Relaxed point defects in Pd2Ir2AsSbSn2Hf4 (C2)

Each is one defect in a periodic cell, named by the atoms that it adds and removes. Nearby atoms may have rearranged, and its site needn't be the most stable one. Unless it was free, the lattice is the bulk crystal's, which may come from another functional.

One interstitial He atom (As4HeHf16Ir8Pd8Sb4Sn8), relaxed in r2SCAN with the lattice free:
49
Lattice="2.806 -6.2794 -5.614 -2.8056 -6.2776 5.6122 -19.6192 0.0023 11.2363" pbc="T T T"
Pd -0.685 -6.271 -2.039
Sn -2.808 -7.867 -1.378
Hf -2.803 -4.73 -1.341
Ir -4.96 -6.317 -0.673
As -0.033 -10.953 0.031
Hf -0.016 -1.628 0.029
Ir -2.062 -9.461 0.723
Ir -2.061 -3.18 0.73
Sn -4.212 -11.005 1.432
Hf -4.222 -7.868 1.396
Sn -4.214 -4.727 1.433
Pd -6.338 -9.411 2.095
Pd -6.337 -3.132 2.093
Sb -1.421 -7.888 2.811
Hf -8.414 -7.843 2.838
Sb -8.412 -4.728 2.84
Hf -1.414 -4.693 2.824
Pd -3.492 -6.273 3.571
Sn -5.614 -7.866 4.234
Sn -12.596 -4.706 4.24
Hf -12.602 -7.875 4.279
Hf -5.612 -4.733 4.267
Ir -7.766 -6.32 4.941
He -14.806 -6.265 4.95
Hf -9.816 -11.032 5.644
As -9.818 -7.836 5.646
Hf -9.813 -4.757 5.65
As -9.815 -1.557 5.647
Ir -11.87 -6.317 6.349
Hf -7.022 -7.868 7.01
Hf -14.019 -4.717 7.029
Sn -14.012 -7.883 7.075
Sn -14.024 -1.582 7.054
Pd -16.145 -6.27 7.713
Sb -18.224 -7.861 8.457
Hf -11.213 -7.84 8.451
Hf -18.225 -4.706 8.455
Sb -11.219 -4.727 8.451
Pd -13.284 -9.408 9.204
Pd -13.296 -3.131 9.196
Hf -15.416 -7.864 9.894
Sn -15.424 -4.727 9.856
Ir -17.574 -9.445 10.56
Ir -17.575 -3.181 10.56
Hf -19.628 -7.885 11.261
As -19.624 -4.701 11.262
Ir -14.672 -6.316 11.964
Hf -16.829 -4.731 12.631
Pd -18.956 -6.269 13.333
